Relaxed crystal structures

NiPt2 (P-3m1), relaxed in PBEsol:
{"group": "P-3m1", "cell": {"a": 2.711, "c": 6.475}, "sites": [["Ni", "1a", 0, 0, 0], ["Pt", "2d", "1/3", "2/3", 0.3167]]}

Ni3Pt8Cu (P-3m1), relaxed in r2SCAN:
{"group": "P-3m1", "cell": {"a": 5.459, "c": 6.58}, "sites": [["Cu", "1a", 0, 0, 0], ["Ni", "3e", 0.5, 0, 0], ["Pt", "6i", 0.1673, 0.8327, 0.3149], ["Pt", "2d", "1/3", "2/3", 0.6866]]}

NiPt2 (R-3m), relaxed in r2SCAN:
{"group": "R-3m", "cell": {"a": 2.734, "c": 19.689}, "sites": [["Ni", "3a", 0, 0, 0], ["Pt", "6c", 0, 0, 0.229]]}

Ni3Pt8Be (P-3m1), relaxed in r2SCAN:
{"group": "P-3m1", "cell": {"a": 5.472, "c": 6.448}, "sites": [["Be", "1a", 0, 0, 0], ["Ni", "3e", 0.5, 0, 0], ["Pt", "6i", 0.1653, 0.8347, 0.3079], ["Pt", "2d", "1/3", "2/3", 0.6839]]}

Ni3Pt8Zn (P-3m1), relaxed in r2SCAN:
{"group": "P-3m1", "cell": {"a": 5.489, "c": 6.548}, "sites": [["Zn", "1a", 0, 0, 0], ["Ni", "3e", 0.5, 0, 0], ["Pt", "6i", 0.1676, 0.8324, 0.3152], ["Pt", "2d", "1/3", "2/3", 0.6877]]}

NiPt3 (P-3m1), relaxed in r2SCAN:
{"group": "P-3m1", "cell": {"a": 5.496, "c": 6.633}, "sites": [["Pt", "1a", 0, 0, 0], ["Ni", "3e", 0.5, 0, 0], ["Pt", "6i", 0.1684, 0.8316, 0.321], ["Pt", "2d", "1/3", "2/3", 0.684]]}

CoNi3Pt8 (P-3m1), relaxed in r2SCAN:
{"group": "P-3m1", "cell": {"a": 5.474, "c": 6.546}, "sites": [["Co", "1a", 0, 0, 0], ["Ni", "3e", 0.5, 0, 0], ["Pt", "6i", 0.1672, 0.8328, 0.315], ["Pt", "2d", "1/3", "2/3", 0.688]]}

NiPt2 (P63/mmc), relaxed in r2SCAN:
{"group": "P6_3/mmc", "cell": {"a": 2.733, "c": 13.133}, "sites": [["Ni", "2b", 0, 0, 0.25], ["Pt", "4f", "1/3", "2/3", 0.0924]]}

Ni3Pt8Cu (C2/m), relaxed in r2SCAN:
{"group": "C2/m", "cell": {"a": 7.735, "b": 7.745, "c": 5.911, "beta": 109.19}, "sites": [["Cu", "2a", 0, 0, 0], ["Ni", "2b", 0, 0.5, 0], ["Ni", "4e", 0.25, 0.25, 0], ["Pt", "4i", 0.3288, 0, 0.3118], ["Pt", "4i", 0.8293, 0, 0.3187], ["Pt", "8j", 0.0785, 0.2508, 0.314]]}

Ni3Pt8Cu (P-3m1), relaxed in r2SCAN:
{"group": "P-3m1", "cell": {"a": 2.732, "c": 26.26}, "sites": [["Cu", "1a", 0, 0, 0], ["Ni", "2c", 0, 0, 0.25], ["Ni", "1b", 0, 0, 0.5], ["Pt", "2d", "1/3", "2/3", 0.08], ["Pt", "2d", "1/3", "2/3", 0.8279], ["Pt", "2d", "1/3", "2/3", 0.3287], ["Pt", "2d", "1/3", "2/3", 0.5784]]}
